Relaxed structures from a DFT study of an O vacancy in amorphous In-Ga-Zn oxide (In:Ga:Zn = 1:1:4)

They can include metastable forms and reference structures, such as a clean host or a free molecule. Learned potentials proposed many of the starting structures, and made any amorphous part.

A periodic cell (Ga12In12O83Zn48, charge +2), relaxed in r2SCAN:
155
Lattice="12.4919 0 0 0 12.4919 0 0 0 12.4919" pbc="T T T"
Zn 0.581 7.104 0.009
O 3.105 4.732 0.108
O 1.843 0.383 0.235
Ga 2.456 2.111 0.159
O 5.744 0.324 0.319
O 9.858 5.84 0.271
Zn 5.508 10.772 0.263
O 6.337 4.297 0.367
In 7.732 5.85 0.384
O 4.737 8.224 0.422
Zn 3.696 6.649 0.463
O 8.366 2.049 0.7
O 11.294 1.008 0.845
O 9.589 8.942 0.806
O 8.466 11.7 0.959
Zn 11.588 9.56 1.288
Zn 2.758 11.418 1.288
Zn 0.35 0.252 1.62
Ga 7.275 3.2 1.564
O 3.301 2.489 1.782
O 0.888 10.843 1.776
In 9.579 0.791 1.933
Zn 4.967 1.167 1.892
Ga 3.121 4.316 1.939
O 0.25 6.812 1.942
O 7.202 7.255 1.936
Zn 10.333 5.276 2.035
O 5.71 10.338 2.132
Zn 5.493 8.382 2.157
Ga 8.767 8.232 2.293
O 8.326 4.508 2.41
O 3.784 6.04 2.365
Zn 7.482 11.126 2.512
O 6.039 2.511 2.715
O 3.617 12.454 2.72
O 9.73 6.874 3.017
O 0.73 1.476 3.164
O 1.752 4.492 3.171
In 1.879 6.724 3.201
O 11.587 9.258 3.19
O 10.638 11.944 3.154
O 8.386 9.63 3.442
Ga 0.795 10.006 3.438
Zn 0.191 3.309 3.479
Zn 11.517 7.325 3.461
O 2.134 8.787 3.522
O 11.06 4.33 3.553
Zn 7.61 5.954 3.565
Zn 4.941 11.373 3.639
Zn 2.657 1.44 3.681
O 8.96 1.8 3.695
O 6.675 12.314 3.834
Zn 10.127 10.347 4.043
Zn 9.256 3.627 4.075
O 5.101 8.258 4.075
Zn 12.013 0.284 4.165
Zn 4.751 6.351 4.194
Ga 5.708 3.261 4.371
O 6.047 5.031 4.389
O 3.914 2.892 4.711
Zn 6.891 8.89 4.675
Ga 7.726 0.951 4.794
O 0.625 11.158 4.834
Zn 3.466 8.947 4.934
O 2.921 6.365 5.006
O 7.704 7.23 4.964
Zn 2.469 4.303 5.123
O 4 10.854 5.304
O 11.787 7.023 5.381
O 0.495 3.712 5.511
O 6.855 2.414 5.565
O 2.283 1.044 5.679
O 9.22 4.596 5.826
In 11.317 4.996 5.807
Zn 2.238 11.616 5.868
O 11.657 0.845 5.954
O 10.423 9.996 5.987
O 6.889 10.222 6.003
O 8.703 0.148 6.172
Zn 3.884 1.833 6.395
Zn 0.712 1.967 6.363
Ga 11.002 8.274 6.519
Ga 5.387 11.018 6.546
Zn 11.901 11.236 6.608
In 7.973 6.369 6.726
O 2.717 8.576 6.678
Zn 8.607 10.744 6.696
Ga 2.848 6.7 6.901
Ga 10.144 0.919 7.014
Zn 7.982 3.311 6.984
O 2.855 4.732 7.003
O 5.046 0.285 7.058
O 9.636 7.46 7.398
O 1.194 11.239 7.535
O 6.889 4.858 7.679
O 9.836 2.528 7.837
O 4.453 6.609 7.847
Zn 4.834 4.596 7.933
O 11.967 4.994 7.93
Zn 1.351 4.312 8.083
O 12.017 8.603 8.066
O 4.389 2.622 8.15
In 1.541 9.234 8.247
O 5.029 10.264 8.239
O 10.891 12.162 8.179
O 0.707 2.215 8.346
Ga 5.782 1.371 8.419
Zn 5.322 8.283 8.389
O 7.315 2.217 8.515
O 7.176 7.542 8.52
Zn 11.488 3.189 8.629
O 1.716 6.981 8.597
O 8.269 10.454 8.607
Zn 0.584 0.214 8.765
Zn 3.905 11.749 8.773
In 12.092 6.739 9.175
In 8.994 8.504 9.182
Zn 2.906 2.433 9.527
O 2.642 0.39 9.563
Zn 6.634 10.879 9.574
Zn 9.649 11.645 9.576
O 5.583 0.063 9.744
In 7.053 5.686 9.685
O 2.334 4.349 9.767
In 8.816 2.456 9.916
In 3.349 6.35 9.882
O 5.079 5.049 10.091
O 10.206 7.058 10.128
O 4.429 8.21 10.149
O 1.52 9.918 10.244
O 10.851 3.035 10.477
O 8.517 4.436 10.482
O 8.78 0.521 10.647
O 10.026 9.992 10.603
O 12.409 12.217 10.596
Zn 12.027 10.156 10.767
Zn 10.37 4.984 11.049
Zn 1.874 11.765 11.048
O 12.332 5.777 11.103
Zn 4.532 0.444 11.32
O 7.41 7.074 11.258
Zn 3.088 9.092 11.339
O 3.824 2.257 11.369
Zn 1.327 4.587 11.408
Zn 5.962 8.3 11.402
O 6.824 10.135 11.393
In 11.871 1.553 11.497
Zn 4.806 3.97 11.691
O 2.339 7.251 11.667
Zn 10.332 7.684 11.964
O 3.617 10.915 12.041
O 0.9 2.865 12.096
O 12.06 8.74 12.145
Zn 8.727 10.282 12.116
Zn 7.602 0.529 12.197

A periodic cell (Ga12In12O83Zn48, charge +2), relaxed in HSE06:
155
Lattice="12.4919 0 0 0 12.4919 0 0 0 12.4919" pbc="T T T"
Zn 0.581 7.114 0.007
O 3.108 4.737 0.113
O 1.851 0.394 0.24
Ga 2.457 2.119 0.156
O 5.739 0.327 0.305
O 9.827 5.829 0.264
Zn 5.494 10.778 0.259
O 6.368 4.292 0.358
In 7.715 5.868 0.407
O 4.747 8.219 0.43
Zn 3.688 6.66 0.465
O 8.376 2.045 0.723
O 11.29 0.995 0.832
O 9.579 8.934 0.808
O 8.468 11.702 0.968
Zn 11.578 9.56 1.292
Zn 2.752 11.425 1.291
Zn 0.353 0.264 1.619
Ga 7.287 3.201 1.568
O 3.294 2.504 1.775
O 0.886 10.848 1.785
In 9.59 0.782 1.934
Zn 4.961 1.178 1.875
Ga 3.108 4.325 1.936
Zn 10.295 5.264 2.038
O 0.278 6.821 1.952
O 7.205 7.256 1.951
O 5.705 10.347 2.13
Zn 5.494 8.396 2.164
Ga 8.769 8.23 2.299
O 8.324 4.502 2.431
O 3.768 6.045 2.364
Zn 7.478 11.119 2.518
O 6.038 2.515 2.701
O 3.623 12.465 2.718
O 9.732 6.876 3.011
O 10.641 11.941 3.15
O 0.719 1.48 3.17
O 1.758 4.5 3.177
In 1.892 6.732 3.206
O 11.591 9.251 3.189
O 8.389 9.622 3.444
Ga 0.79 10.005 3.436
Zn 0.195 3.324 3.481
Zn 11.52 7.317 3.455
O 2.124 8.787 3.534
O 11.06 4.332 3.553
Zn 7.598 5.951 3.578
Zn 4.944 11.389 3.641
Zn 2.65 1.441 3.678
O 8.974 1.785 3.693
O 6.683 12.314 3.841
Zn 10.135 10.342 4.043
Zn 9.273 3.612 4.081
O 5.104 8.259 4.082
Zn 12.011 0.278 4.173
Zn 4.741 6.356 4.195
Ga 5.707 3.257 4.355
O 6.026 5.024 4.365
O 3.919 2.892 4.713
Zn 6.901 8.877 4.692
Ga 7.735 0.95 4.79
O 0.619 11.15 4.832
Zn 3.46 8.946 4.941
O 2.915 6.374 5.011
O 7.693 7.21 4.991
Zn 2.471 4.309 5.125
O 4 10.852 5.307
O 11.768 7.014 5.382
O 6.864 2.418 5.542
O 0.488 3.721 5.517
O 2.283 1.046 5.677
O 9.236 4.596 5.833
In 11.319 4.997 5.81
Zn 2.226 11.618 5.862
O 11.657 0.837 5.962
O 10.428 9.989 5.988
O 6.886 10.226 6.004
O 8.707 0.151 6.169
Zn 3.889 1.825 6.387
Zn 0.706 1.968 6.354
Ga 11 8.27 6.517
Ga 5.382 11.007 6.547
Zn 11.898 11.237 6.62
In 7.989 6.368 6.745
O 2.712 8.573 6.69
Zn 8.603 10.751 6.703
Ga 2.845 6.702 6.908
Ga 10.145 0.912 7.015
Zn 7.974 3.318 6.976
O 2.854 4.74 7.002
O 5.043 0.274 7.06
O 9.626 7.478 7.395
O 1.197 11.232 7.54
O 6.894 4.87 7.678
O 9.843 2.518 7.832
Zn 4.836 4.602 7.936
O 11.964 4.996 7.934
O 4.445 6.61 7.852
O 4.399 2.619 8.143
Zn 1.351 4.316 8.081
O 12.024 8.579 8.057
In 1.528 9.226 8.241
O 5.035 10.259 8.238
O 10.878 12.156 8.18
O 0.712 2.22 8.336
Ga 5.789 1.371 8.403
Zn 5.33 8.271 8.4
O 7.32 2.209 8.495
O 7.189 7.533 8.541
Zn 11.49 3.185 8.63
O 1.712 6.976 8.601
O 8.272 10.44 8.611
Zn 0.61 0.217 8.772
Zn 3.924 11.762 8.766
In 12.092 6.731 9.177
In 9.002 8.506 9.174
Zn 2.927 2.444 9.528
O 2.66 0.392 9.575
Zn 6.635 10.874 9.578
Zn 9.64 11.646 9.58
O 5.592 0.07 9.731
In 7.057 5.677 9.689
O 2.338 4.357 9.764
In 8.827 2.447 9.881
In 3.348 6.353 9.874
O 5.082 5.059 10.089
O 10.213 7.077 10.117
O 4.427 8.198 10.152
O 1.512 9.914 10.226
O 8.537 4.424 10.409
O 10.853 3.011 10.476
O 8.755 0.532 10.63
O 10.024 9.998 10.607
O 12.421 12.234 10.598
Zn 12.026 10.156 10.767
Zn 10.354 4.976 11.046
O 12.323 5.779 11.1
Zn 1.882 11.766 11.051
Zn 4.55 0.476 11.301
O 7.388 7.042 11.269
Zn 3.08 9.088 11.322
O 3.825 2.272 11.375
Zn 1.321 4.584 11.397
Zn 5.961 8.295 11.406
O 6.818 10.131 11.396
In 11.878 1.555 11.503
Zn 4.81 3.99 11.697
O 2.34 7.242 11.659
Zn 10.325 7.679 11.96
O 3.598 10.901 12.047
O 0.9 2.865 12.096
Zn 8.721 10.28 12.123
Zn 7.614 0.539 12.211
O 12.051 8.742 12.152

A periodic cell (Ga12In12O83Zn48, charge +2), relaxed in r2SCAN:
155
Lattice="12.4919 0 0 0 12.4919 0 0 0 12.4919" pbc="T T T"
O 3.1 4.757 0.107
Ga 2.469 2.098 0.21
O 9.907 5.852 0.246
O 1.825 0.38 0.261
O 6.388 4.339 0.32
Zn 5.531 10.774 0.317
O 5.791 0.317 0.384
In 7.785 5.877 0.376
O 4.77 8.22 0.419
Zn 3.693 6.661 0.454
O 11.26 0.823 0.711
O 8.379 2.077 0.689
O 9.655 8.946 0.793
O 8.457 11.7 0.991
Zn 11.704 9.515 1.259
Zn 2.774 11.443 1.341
Ga 7.287 3.239 1.544
Zn 0.313 0.224 1.629
O 3.239 2.51 1.844
O 0.904 10.826 1.781
In 9.594 0.803 1.911
Ga 3.097 4.332 1.942
O 0.272 6.974 1.862
O 7.237 7.297 1.91
Zn 10.334 5.284 2.018
Zn 5.183 1.034 2.097
Zn 5.503 8.364 2.171
O 5.704 10.317 2.185
Ga 8.805 8.27 2.287
O 8.334 4.555 2.386
O 3.782 6.053 2.359
Zn 7.464 11.133 2.542
O 5.989 2.655 2.676
O 3.643 12.459 2.76
O 9.747 6.891 2.998
O 0.694 1.479 3.136
O 1.695 4.556 3.133
In 1.872 6.757 3.172
O 11.589 9.28 3.17
O 10.65 11.985 3.152
Zn 11.529 7.349 3.44
O 8.4 9.656 3.437
Zn 0.18 3.318 3.452
O 11.051 4.34 3.528
O 2.144 8.807 3.527
Ga 0.797 10.016 3.456
Zn 2.656 1.48 3.636
O 8.924 1.83 3.638
Zn 7.63 6.004 3.552
Zn 4.91 11.301 3.7
O 6.564 12.483 3.658
Zn 10.146 10.38 4.027
Zn 9.242 3.643 4.075
O 5.106 8.251 4.088
Zn 12.012 0.302 4.195
Zn 4.721 6.35 4.202
Ga 5.702 3.34 4.367
O 6.08 5.102 4.419
Ga 7.674 0.987 4.735
O 3.918 2.949 4.72
Zn 6.893 8.883 4.706
O 0.592 11.168 4.838
Zn 3.472 8.942 4.944
O 2.897 6.346 4.989
O 7.775 7.266 4.971
Zn 2.438 4.308 5.112
O 3.95 10.852 5.346
O 11.803 7.044 5.358
O 6.879 2.477 5.514
O 0.477 3.709 5.471
O 2.269 1.076 5.641
O 9.241 4.603 5.814
In 11.327 5.018 5.784
O 6.83 10.361 5.857
Zn 2.199 11.649 5.858
O 11.62 0.846 5.982
O 10.389 9.992 5.969
O 8.654 0.156 6.08
Zn 0.685 1.974 6.334
Zn 3.904 1.81 6.362
Ga 10.994 8.284 6.501
Zn 8.555 10.755 6.643
Ga 5.34 11.057 6.591
In 8.005 6.305 6.695
O 2.709 8.533 6.651
Zn 11.832 11.247 6.668
O 5.198 0.363 6.904
Ga 2.823 6.666 6.892
Ga 10.069 0.911 6.986
Zn 7.916 3.244 7.031
O 2.802 4.72 7.005
O 9.668 7.417 7.392
O 1.137 11.258 7.515
O 6.885 4.822 7.667
O 9.739 2.513 7.827
O 4.438 6.564 7.827
Zn 4.827 4.556 7.926
O 11.964 4.983 7.915
O 12.026 8.627 8.047
O 4.372 2.601 8.14
Zn 1.34 4.229 8.111
O 10.695 12.102 8.142
In 1.549 9.234 8.196
O 5.04 10.198 8.219
O 0.62 2.226 8.31
Zn 5.342 8.224 8.347
Ga 5.705 1.278 8.435
O 7.187 7.476 8.469
O 8.159 10.376 8.535
O 7.225 2.169 8.596
Zn 11.402 3.195 8.58
O 1.716 6.998 8.611
Zn 0.789 0.27 8.747
In 12.103 6.74 9.137
Zn 3.715 11.371 9.116
In 8.961 8.457 9.155
Zn 9.425 11.635 9.497
O 2.636 0.468 9.589
Zn 2.995 2.447 9.591
Zn 6.558 10.796 9.572
In 7.049 5.658 9.673
O 5.45 12.44 9.737
O 2.347 4.335 9.779
In 8.779 2.446 9.931
In 3.365 6.341 9.868
O 2.303 10.141 9.925
O 5.086 5.018 10.084
O 10.246 7.079 10.11
O 4.579 8.108 10.155
O 8.556 4.445 10.44
O 10.847 3.003 10.457
O 12.47 12.15 10.549
O 9.843 10.005 10.587
O 8.729 0.511 10.653
Zn 11.706 10.415 10.883
Zn 10.398 4.987 11.023
O 12.361 5.796 11.09
Zn 1.917 11.779 11.101
O 7.516 7.079 11.215
Zn 3.305 9.098 11.34
Zn 4.603 0.476 11.386
O 3.861 2.263 11.445
Zn 1.333 4.579 11.415
Zn 6.05 8.259 11.437
O 6.801 10.13 11.419
In 11.911 1.54 11.45
O 2.38 7.324 11.628
Zn 4.82 3.989 11.719
Zn 10.348 7.708 11.928
O 12.109 8.882 11.993
O 0.915 2.846 12.092
O 3.66 10.947 12.131
Zn 7.613 0.532 12.222
Zn 8.674 10.276 12.168
Zn 0.608 7.181 12.408

A periodic cell (Ga12In12O83Zn48, charge +2), relaxed in HSE06:
155
Lattice="12.4919 0 0 0 12.4919 0 0 0 12.4919" pbc="T T T"
O 3.099 4.766 0.109
Ga 2.473 2.108 0.209
O 9.878 5.835 0.242
O 1.837 0.392 0.271
O 6.413 4.331 0.316
Zn 5.516 10.77 0.304
O 5.801 0.306 0.366
In 7.769 5.886 0.403
O 4.775 8.217 0.423
Zn 3.681 6.674 0.456
O 11.265 0.852 0.718
O 8.387 2.07 0.719
O 9.641 8.93 0.79
O 8.474 11.7 0.995
Zn 11.699 9.512 1.263
Zn 2.773 11.453 1.344
Zn 0.32 0.242 1.628
Ga 7.293 3.238 1.551
O 3.21 2.535 1.844
O 0.903 10.837 1.788
In 9.607 0.799 1.916
Ga 3.071 4.348 1.938
O 0.29 6.983 1.872
O 7.237 7.295 1.925
Zn 10.306 5.274 2.022
Zn 5.234 0.996 2.102
Zn 5.503 8.375 2.172
O 5.707 10.324 2.178
Ga 8.805 8.263 2.29
O 8.328 4.548 2.404
O 3.757 6.065 2.356
Zn 7.469 11.121 2.536
O 5.987 2.645 2.664
O 3.661 12.467 2.757
O 9.748 6.891 2.993
O 0.688 1.483 3.148
O 1.688 4.575 3.142
In 1.875 6.767 3.179
O 11.592 9.276 3.168
O 10.652 11.985 3.151
Zn 11.525 7.348 3.439
O 8.404 9.647 3.437
Zn 0.184 3.329 3.458
O 11.05 4.34 3.529
O 2.131 8.807 3.539
Ga 0.793 10.019 3.452
Zn 2.66 1.485 3.624
O 8.941 1.82 3.64
Zn 7.613 6 3.566
Zn 4.912 11.3 3.703
O 6.576 12.479 3.652
Zn 10.153 10.376 4.026
Zn 9.258 3.634 4.081
O 5.105 8.257 4.089
Zn 12.016 0.294 4.201
Zn 4.708 6.359 4.198
Ga 5.693 3.335 4.348
O 6.052 5.094 4.385
Ga 7.68 0.992 4.725
O 3.918 2.951 4.722
Zn 6.898 8.873 4.717
O 0.593 11.161 4.836
O 2.89 6.357 4.993
O 7.754 7.245 4.996
Zn 3.462 8.94 4.95
Zn 2.437 4.317 5.114
O 3.953 10.847 5.349
O 11.787 7.036 5.361
O 6.883 2.483 5.488
O 0.468 3.719 5.481
O 2.271 1.076 5.642
O 9.256 4.612 5.821
In 11.329 5.02 5.789
O 6.828 10.354 5.866
Zn 2.191 11.653 5.855
O 11.62 0.839 5.987
O 10.396 9.986 5.968
O 8.652 0.16 6.07
Zn 0.682 1.975 6.325
Zn 3.907 1.806 6.356
Ga 10.999 8.284 6.502
Ga 5.339 11.049 6.594
In 8.026 6.306 6.714
O 2.702 8.528 6.661
Zn 8.553 10.764 6.65
Zn 11.829 11.251 6.677
O 5.195 0.354 6.901
Ga 2.822 6.666 6.899
Ga 10.067 0.908 6.976
Zn 7.903 3.25 7.02
O 2.798 4.73 7.003
O 9.661 7.44 7.388
O 1.135 11.252 7.519
O 6.894 4.836 7.667
O 9.747 2.507 7.814
O 4.431 6.565 7.835
Zn 4.83 4.561 7.934
O 11.959 4.988 7.923
O 12.039 8.608 8.042
O 4.379 2.598 8.138
Zn 1.339 4.239 8.109
O 10.665 12.095 8.13
In 1.546 9.229 8.192
O 5.045 10.194 8.22
O 0.63 2.227 8.301
Ga 5.708 1.274 8.419
Zn 5.353 8.213 8.36
O 7.204 7.468 8.493
O 8.159 10.368 8.54
O 7.228 2.158 8.57
Zn 11.409 3.187 8.578
O 1.713 6.996 8.618
Zn 0.819 0.272 8.757
In 12.104 6.736 9.142
In 8.97 8.465 9.143
Zn 3.719 11.36 9.13
Zn 9.415 11.638 9.501
O 2.651 0.468 9.607
Zn 3.011 2.457 9.595
Zn 6.556 10.793 9.575
In 7.055 5.651 9.679
O 5.454 12.445 9.726
O 2.354 4.347 9.774
In 8.788 2.439 9.888
In 3.365 6.344 9.861
O 2.294 10.137 9.91
O 5.091 5.029 10.084
O 10.249 7.101 10.098
O 4.573 8.099 10.158
O 8.572 4.428 10.376
O 10.847 2.979 10.451
O 8.707 0.528 10.634
O 9.842 10.015 10.587
O 12.472 12.161 10.559
Zn 11.704 10.415 10.882
Zn 10.381 4.971 11.024
O 12.35 5.8 11.089
Zn 1.924 11.788 11.11
O 7.492 7.042 11.235
Zn 3.293 9.093 11.328
Zn 4.629 0.511 11.371
Zn 1.327 4.577 11.4
Zn 6.047 8.25 11.437
O 6.798 10.119 11.418
In 11.912 1.543 11.456
O 3.867 2.278 11.451
O 2.378 7.317 11.621
Zn 4.823 4.008 11.726
Zn 10.337 7.695 11.926
O 12.101 8.884 12.001
O 0.923 2.838 12.068
O 3.642 10.933 12.13
Zn 7.636 0.54 12.233
Zn 8.668 10.267 12.171
Zn 0.607 7.188 12.407

A periodic cell (Ga12In12O83Zn48, charge +2), relaxed in r2SCAN:
155
Lattice="12.4919 0 0 0 12.4919 0 0 0 12.4919" pbc="T T T"
Zn 0.587 7.053 0.019
Ga 2.463 2.102 0.149
O 3.12 4.732 0.088
O 1.814 0.383 0.218
O 5.709 0.309 0.293
O 6.348 4.294 0.346
O 9.843 5.807 0.265
Zn 5.491 10.75 0.268
In 7.717 5.871 0.396
Zn 3.724 6.656 0.443
O 4.779 8.226 0.406
O 8.384 2.046 0.674
O 11.281 0.974 0.823
O 9.614 8.907 0.847
O 8.483 11.707 1
Zn 11.606 9.518 1.301
Zn 2.735 11.408 1.274
Ga 7.283 3.196 1.543
Zn 0.329 0.228 1.626
O 3.306 2.488 1.765
O 0.87 10.825 1.77
Zn 4.946 1.174 1.861
Ga 3.123 4.316 1.917
O 0.225 6.776 1.949
In 9.594 0.796 1.956
Zn 10.331 5.26 2.033
O 7.205 7.255 1.952
O 5.718 10.334 2.134
Zn 5.493 8.379 2.16
O 3.786 6.037 2.34
Ga 8.772 8.22 2.336
O 8.327 4.492 2.407
Zn 7.487 11.109 2.538
O 6.056 2.484 2.691
O 3.603 12.457 2.685
O 9.725 6.845 3.037
O 0.722 1.473 3.145
O 1.753 4.472 3.146
In 1.878 6.704 3.184
O 11.587 9.234 3.209
O 10.649 11.932 3.159
Ga 0.796 9.983 3.437
Zn 0.185 3.307 3.474
Zn 11.513 7.302 3.488
O 2.141 8.771 3.455
O 8.387 9.62 3.478
O 11.05 4.315 3.558
Zn 7.618 5.938 3.572
Zn 4.928 11.383 3.611
Zn 2.648 1.436 3.663
O 8.953 1.788 3.705
O 6.674 12.286 3.86
Zn 9.244 3.619 4.085
O 5.093 8.248 4.075
Zn 10.138 10.343 4.063
Zn 12.026 0.279 4.164
Zn 4.755 6.338 4.175
Ga 5.709 3.241 4.345
O 6.045 5.011 4.356
O 3.915 2.873 4.684
Zn 6.871 8.887 4.709
Ga 7.714 0.937 4.807
O 0.615 11.144 4.824
Zn 3.442 8.933 4.907
O 2.931 6.313 4.971
O 7.687 7.22 4.967
Zn 2.472 4.281 5.107
O 3.953 10.845 5.227
O 11.763 7.013 5.41
O 0.492 3.712 5.506
O 6.857 2.415 5.554
O 2.259 1.041 5.657
O 9.209 4.587 5.836
In 11.307 4.984 5.819
O 11.649 0.853 5.941
Zn 2.229 11.61 5.856
O 10.413 9.996 6.009
O 6.832 10.174 6.084
O 8.697 0.126 6.177
Zn 3.878 1.801 6.361
Zn 0.704 1.97 6.366
Ga 10.992 8.274 6.549
O 2.511 8.501 6.539
Ga 5.293 10.982 6.53
Zn 11.907 11.222 6.595
In 7.96 6.37 6.733
Zn 8.56 10.732 6.719
Ga 2.813 6.679 6.867
O 5.071 0.28 6.978
Ga 10.139 0.913 6.996
Zn 7.958 3.305 6.993
O 2.835 4.721 6.996
O 9.613 7.466 7.415
O 1.193 11.237 7.528
O 6.864 4.855 7.667
O 9.799 2.502 7.844
O 4.415 6.632 7.827
Zn 4.809 4.597 7.915
O 11.946 4.97 7.949
O 4.62 10.135 8.033
O 4.365 2.606 8.118
Zn 1.335 4.298 8.086
O 12.006 8.61 8.095
In 1.557 9.222 8.216
O 10.94 12.199 8.175
Ga 5.74 1.336 8.368
O 0.688 2.211 8.353
Zn 5.311 8.323 8.382
O 7.264 2.201 8.516
O 7.146 7.538 8.522
Zn 11.452 3.168 8.644
O 1.702 6.977 8.61
O 8.334 10.459 8.643
Zn 0.578 0.208 8.755
Zn 3.85 11.64 8.822
In 12.086 6.733 9.185
In 8.959 8.488 9.209
Zn 2.916 2.426 9.516
O 2.659 0.379 9.588
Zn 9.823 11.592 9.59
O 5.542 0.009 9.688
In 7.048 5.669 9.68
O 2.34 4.338 9.755
In 8.769 2.378 9.909
In 3.355 6.354 9.858
Zn 7.073 11.32 9.859
O 5.074 5.038 10.067
O 10.197 7.054 10.136
O 4.446 8.202 10.157
O 1.528 9.9 10.228
O 8.52 4.391 10.426
O 8.521 0.345 10.526
O 10.794 2.93 10.487
O 12.392 12.193 10.585
O 10.067 9.984 10.665
Zn 12.069 10.08 10.774
Zn 10.343 4.942 11.038
Zn 1.855 11.746 11.044
O 12.309 5.734 11.1
O 7.421 7.07 11.244
Zn 4.505 0.423 11.28
Zn 3.093 9.075 11.327
O 3.83 2.25 11.361
Zn 1.351 4.596 11.399
Zn 5.998 8.344 11.365
In 11.938 1.539 11.506
O 6.891 10.164 11.455
Zn 4.808 3.966 11.673
O 2.34 7.234 11.665
Zn 10.338 7.647 11.981
O 3.602 10.899 12.039
O 0.911 2.883 12.11
O 12.074 8.687 12.161
Zn 8.78 10.267 12.189
Zn 7.581 0.513 12.271

A periodic cell (Ga12In12O83Zn48, charge +2), relaxed in HSE06:
155
Lattice="12.4919 0 0 0 12.4919 0 0 0 12.4919" pbc="T T T"
Zn 0.587 7.062 0.02
Ga 2.459 2.111 0.144
O 3.115 4.738 0.093
O 1.822 0.393 0.224
O 5.698 0.321 0.266
O 6.371 4.293 0.343
O 9.81 5.801 0.26
Zn 5.479 10.767 0.262
In 7.698 5.886 0.407
Zn 3.714 6.665 0.447
O 4.79 8.216 0.413
O 8.389 2.042 0.698
O 11.277 0.972 0.819
O 9.605 8.903 0.845
O 8.48 11.712 1.007
Zn 11.598 9.517 1.306
Zn 2.729 11.414 1.278
Ga 7.291 3.199 1.55
Zn 0.334 0.242 1.623
Zn 4.935 1.189 1.836
O 3.297 2.503 1.756
O 0.868 10.832 1.779
Ga 3.105 4.325 1.913
In 9.601 0.787 1.956
Zn 10.29 5.247 2.037
O 0.256 6.785 1.962
O 7.21 7.253 1.96
O 5.713 10.346 2.128
Zn 5.495 8.396 2.163
O 3.769 6.041 2.339
Ga 8.774 8.215 2.335
O 8.325 4.483 2.43
Zn 7.483 11.101 2.545
O 6.052 2.485 2.678
O 3.609 12.47 2.682
O 9.729 6.848 3.029
O 0.713 1.474 3.153
O 1.756 4.48 3.155
In 1.891 6.713 3.192
O 11.591 9.227 3.208
O 10.649 11.93 3.157
Ga 0.792 9.984 3.436
Zn 0.19 3.318 3.477
Zn 11.515 7.293 3.48
O 2.131 8.772 3.473
O 8.391 9.61 3.475
O 11.05 4.314 3.556
Zn 7.601 5.934 3.579
Zn 4.932 11.401 3.611
Zn 2.641 1.433 3.663
O 8.967 1.771 3.703
O 6.683 12.285 3.866
Zn 9.262 3.602 4.091
O 5.097 8.249 4.078
Zn 10.144 10.335 4.06
Zn 12.023 0.272 4.17
Zn 4.745 6.343 4.174
Ga 5.706 3.236 4.33
O 6.022 5.003 4.332
O 3.918 2.871 4.687
Zn 6.882 8.87 4.72
Ga 7.724 0.936 4.802
O 0.614 11.137 4.824
Zn 3.44 8.936 4.914
O 2.925 6.323 4.978
O 7.677 7.198 4.989
Zn 2.474 4.287 5.109
O 3.957 10.847 5.228
O 11.747 7 5.409
O 6.865 2.419 5.53
O 0.484 3.717 5.515
O 2.262 1.04 5.66
O 9.227 4.582 5.843
In 11.309 4.982 5.821
O 11.651 0.843 5.948
Zn 2.221 11.61 5.856
O 10.42 9.986 6.007
O 6.837 10.181 6.073
O 8.703 0.13 6.176
Zn 3.886 1.793 6.354
Zn 0.702 1.968 6.36
Ga 10.99 8.266 6.543
Ga 5.298 10.975 6.524
O 2.522 8.502 6.562
Zn 11.907 11.22 6.598
In 7.974 6.366 6.748
Zn 8.558 10.739 6.724
Ga 2.814 6.681 6.875
O 5.07 0.27 6.983
Ga 10.144 0.905 6.997
Zn 7.951 3.311 6.983
O 2.833 4.73 6.994
O 9.605 7.477 7.408
O 1.193 11.229 7.535
O 6.872 4.866 7.67
O 9.813 2.489 7.844
O 4.409 6.629 7.836
Zn 4.81 4.602 7.922
O 11.942 4.97 7.954
O 4.649 10.134 8.031
O 4.375 2.603 8.114
Zn 1.335 4.308 8.084
O 12.01 8.58 8.084
In 1.537 9.213 8.213
O 10.934 12.192 8.177
O 0.699 2.206 8.348
Ga 5.749 1.337 8.355
Zn 5.314 8.313 8.39
O 7.275 2.192 8.494
O 7.16 7.529 8.536
Zn 11.461 3.16 8.647
O 1.697 6.972 8.615
O 8.339 10.449 8.647
Zn 0.574 0.203 8.758
Zn 3.883 11.643 8.817
In 12.083 6.722 9.187
In 8.966 8.489 9.194
Zn 2.926 2.432 9.513
O 2.7 0.372 9.615
Zn 9.816 11.595 9.595
O 5.563 0.021 9.679
In 7.049 5.664 9.683
O 2.342 4.347 9.751
In 8.78 2.376 9.874
In 3.352 6.358 9.853
Zn 7.081 11.318 9.868
O 5.076 5.051 10.069
O 10.2 7.076 10.125
O 4.442 8.193 10.16
O 1.516 9.896 10.213
O 8.527 4.378 10.375
O 8.521 0.363 10.523
O 10.793 2.914 10.485
O 12.402 12.214 10.591
O 10.067 9.994 10.668
Zn 12.066 10.076 10.777
Zn 10.324 4.933 11.042
Zn 1.859 11.748 11.046
O 12.298 5.738 11.098
Zn 4.503 0.453 11.25
O 7.399 7.046 11.251
Zn 3.083 9.072 11.313
O 3.824 2.271 11.364
Zn 1.341 4.59 11.384
Zn 5.995 8.342 11.37
In 11.931 1.543 11.514
O 6.887 10.165 11.459
Zn 4.807 3.985 11.68
O 2.34 7.228 11.659
Zn 10.33 7.644 11.976
O 3.583 10.881 12.048
O 0.905 2.879 12.102
O 12.065 8.687 12.17
Zn 8.776 10.269 12.195
Zn 7.587 0.525 12.28
